Relaxed structures: Fm-3m LaH2(111) on Pm-3m ZrRh3(111)

7 cells of LaH2(111) on 4 of ZrRh3(111), with [3-1-2] along [10-1]; the film is strained by +4.9% and +4.9% in the plane and −1.3% along its normal. The learned potential PET-MAD placed the film on the substrate, for up to three pairs of terminations. DFT then relaxed up to 6 Å on each side of the interface, with the rest of the substrate held and the rest of the film rigid, and the same atoms of each slab alone.

The interface (56 H, 28 La, 72 Rh and 24 Zr atoms), relaxed in r2SCAN+rVV10:
180
Lattice="11.0929 0 0 -5.5464 9.6067 0 0 0 38.4" pbc="T T F"
Rh 0.003 1.613 7.119
Zr 2.776 1.602 7.141
Rh 5.549 1.613 7.119
Zr 8.322 1.602 7.141
Rh -1.376 3.999 7.117
Rh 1.379 4.001 7.117
Rh 4.17 3.999 7.117
Rh 6.925 4.001 7.117
Rh -2.771 6.417 7.119
Zr 0.003 6.405 7.141
Rh 2.776 6.417 7.119
Zr 5.549 6.405 7.141
Rh -4.149 8.802 7.117
Rh -1.394 8.804 7.117
Rh 1.397 8.802 7.117
Rh 4.152 8.804 7.117
Rh 1.391 0.806 9.318
Rh 4.155 0.804 9.319
Rh 6.937 0.806 9.318
Rh 9.701 0.804 9.319
Zr -0.004 3.205 9.322
Rh 2.773 3.197 9.319
Zr 5.543 3.205 9.322
Rh 8.319 3.197 9.319
Rh -1.383 5.609 9.318
Rh 1.381 5.608 9.319
Rh 4.164 5.609 9.318
Rh 6.928 5.608 9.319
Zr -2.777 8.009 9.322
Rh 0 8 9.319
Zr 2.769 8.009 9.322
Rh 5.546 8 9.319
Zr 0 0 11.579
Rh 2.773 0 11.579
Zr 5.546 0 11.579
Rh 8.32 0 11.579
Rh -1.387 2.402 11.579
Rh 1.387 2.402 11.579
Rh 4.16 2.402 11.579
Rh 6.933 2.402 11.579
Zr -2.773 4.803 11.579
Rh 0 4.803 11.579
Zr 2.773 4.803 11.579
Rh 5.546 4.803 11.579
Rh -4.16 7.205 11.579
Rh -1.387 7.205 11.579
Rh 1.387 7.205 11.579
Rh 4.16 7.205 11.579
Rh 0.005 1.608 13.829
Zr 2.78 1.608 13.817
Zr 8.315 1.596 13.816
Rh -1.389 3.995 13.841
Rh 1.394 3.998 13.834
Rh -2.773 6.403 13.836
Zr 0.006 6.403 13.793
Rh 2.787 6.4 13.841
Zr 5.561 6.396 13.816
Rh -4.148 8.797 13.832
Rh -1.385 8.813 13.841
Rh 1.394 8.809 13.836
Rh 4.154 8.801 13.832
Rh 5.55 1.612 13.852
Rh 4.177 3.996 13.851
Rh 6.926 3.991 13.851
Rh 1.386 0.807 16.088
Rh 4.151 0.816 16.101
Rh 6.952 0.79 16.12
Rh 9.712 0.785 16.087
Zr 0.035 3.195 16.094
Rh 2.768 3.194 16.123
Rh 8.319 3.176 16.102
Rh -1.369 5.604 16.063
Rh 1.39 5.611 16.065
Rh 4.188 5.609 16.097
Rh 6.945 5.612 16.118
Zr -2.778 7.981 16.103
Rh 0.002 7.993 16.064
Zr 2.769 8.026 16.104
Rh 5.563 8.003 16.086
Zr 5.552 3.199 16.186
Zr -2.679 4.802 18.209
Zr 2.741 4.868 18.212
Zr -0.029 9.532 18.206
Zr -5.534 9.596 18.19
Rh 2.771 0.019 18.305
Rh 9.714 2.372 18.301
Rh 0.042 4.775 18.318
Rh -1.398 7.176 18.33
Rh 1.397 7.239 18.334
Rh 4.203 7.194 18.311
Rh 8.326 0.067 18.535
Rh 1.467 2.364 18.531
Rh 4.213 2.418 18.515
Rh 6.922 2.415 18.497
Rh 5.564 4.753 18.494
Rh 6.887 7.158 18.525
H 8.73 0.287 20.169
H 1.424 1.872 20.155
H 6.476 7.408 20.156
H -1.937 4.712 20.3
H 2.43 5.558 20.299
H -0.487 8.906 20.291
La 0.009 6.387 20.68
La -0.868 2.497 20.785
La 3.797 7.602 20.785
La -2.93 9.071 20.787
La 6.501 1.095 21.011
La 3.241 3.397 21.012
La 6.874 5.07 21.005
H 5.546 9.598 21.5
H 0.791 4.107 21.742
H -2.37 6.834 21.742
H 1.574 8.22 21.743
H 4.067 1.214 21.797
H 7.987 2.9 21.797
H 4.569 5.453 21.795
H 5.54 3.188 22.32
H -0.82 2.294 23.408
H -0.001 6.392 23.388
H 3.956 7.733 23.411
H -3.143 9.148 23.409
H 6.372 0.885 23.509
H 3.131 3.629 23.511
H 7.13 5.061 23.506
La 0.79 4.1 24.144
La -2.384 6.861 24.144
La 1.593 8.228 24.142
La 5.549 9.596 24.061
La 3.986 1.368 24.177
La 7.902 2.752 24.176
La 4.75 5.456 24.175
H 8.711 0.445 24.904
H 1.58 1.818 24.904
H 5.542 3.19 24.904
H -1.589 4.562 24.904
H 2.373 5.935 24.904
H 6.334 7.307 24.904
H -0.797 8.68 24.904
H 3.959 1.36 26.577
H 7.92 2.733 26.577
H 0.789 4.105 26.577
H 4.751 5.477 26.577
H -2.38 6.85 26.577
H 1.581 8.222 26.577
H 5.543 9.595 26.577
La 8.71 0.446 27.342
La 1.579 1.818 27.342
La 5.541 3.19 27.342
La -1.59 4.563 27.342
La 2.372 5.935 27.342
La 6.333 7.307 27.342
La -0.798 8.68 27.342
H 6.332 0.902 28.132
H -0.799 2.275 28.132
H 3.163 3.647 28.132
H 7.125 5.02 28.132
H -0.006 6.392 28.132
H 3.955 7.764 28.132
H -3.176 9.137 28.132
H 8.716 0.438 29.842
H 1.585 1.81 29.842
H 5.547 3.183 29.842
H -1.584 4.555 29.842
H 2.378 5.927 29.842
H 6.339 7.3 29.842
H -0.792 8.672 29.842
La 6.339 0.903 30.461
La -0.792 2.276 30.461
La 3.17 3.648 30.461
La 7.132 5.021 30.461
La 0 6.393 30.461
La 3.962 7.765 30.461
La -3.169 9.138 30.461
H 3.962 1.357 31.29
H 7.924 2.729 31.29
H 0.793 4.102 31.29
H 4.755 5.474 31.29
H -2.377 6.846 31.29
H 1.585 8.219 31.29
H 5.547 9.591 31.29

The strained slab of Fm-3m LaH2(111) alone (56 H and 28 La atoms), relaxed in r2SCAN+rVV10:
84
Lattice="11.0929 0 0 -5.5464 9.6067 0 0 0 25.6" pbc="T T F"
H 8.719 0.445 7.27
H 1.588 1.817 7.27
H 5.55 3.19 7.269
H -1.581 4.563 7.269
H 2.381 5.934 7.27
H 6.342 7.306 7.27
H -0.789 8.679 7.27
La 6.344 0.905 8.113
La -0.787 2.278 8.113
La 3.175 3.65 8.113
La 7.137 5.023 8.113
La 0.005 6.395 8.114
La 3.967 7.767 8.114
La -3.164 9.14 8.113
H 3.966 1.361 8.704
H 7.927 2.734 8.704
H 0.796 4.106 8.704
H 4.758 5.478 8.704
H -2.373 6.851 8.704
H 1.588 8.224 8.704
H 5.55 9.596 8.704
H 6.341 0.903 10.446
H -0.791 2.275 10.446
H 3.172 3.647 10.446
H 7.133 5.02 10.446
H 0.002 6.392 10.446
H 3.964 7.764 10.446
H -3.167 9.137 10.446
La 3.962 1.362 11.184
La 7.924 2.735 11.184
La 0.793 4.107 11.184
La 4.755 5.48 11.184
La -2.377 6.852 11.184
La 1.585 8.225 11.184
La 5.547 9.597 11.184
H 8.718 0.447 11.969
H 1.587 1.819 11.969
H 5.548 3.192 11.969
H -1.583 4.564 11.969
H 2.379 5.937 11.969
H 6.341 7.309 11.969
H -0.79 8.681 11.969
H 3.965 1.362 13.642
H 7.927 2.734 13.642
H 0.796 4.107 13.642
H 4.757 5.479 13.642
H -2.374 6.852 13.642
H 1.588 8.224 13.642
H 5.55 9.596 13.642
La 8.717 0.447 14.408
La 1.586 1.82 14.408
La 5.548 3.192 14.408
La -1.584 4.564 14.408
La 2.378 5.937 14.408
La 6.34 7.309 14.408
La -0.791 8.682 14.408
H 6.339 0.904 15.197
H -0.792 2.277 15.197
H 3.17 3.649 15.197
H 7.131 5.021 15.197
H 0 6.394 15.197
H 3.962 7.766 15.197
H -3.169 9.139 15.197
H 8.723 0.44 16.907
H 1.592 1.812 16.907
H 5.554 3.184 16.907
H -1.577 4.557 16.907
H 2.384 5.929 16.907
H 6.346 7.302 16.907
H -0.785 8.674 16.907
La 6.346 0.905 17.527
La -0.786 2.278 17.527
La 3.176 3.65 17.527
La 7.138 5.022 17.527
La 0.007 6.395 17.527
La 3.969 7.767 17.527
La -3.163 9.14 17.527
H 3.969 1.359 18.355
H 7.93 2.731 18.355
H 0.799 4.104 18.355
H 4.761 5.476 18.355
H -2.37 6.848 18.355
H 1.592 8.221 18.355
H -5.539 9.593 18.355
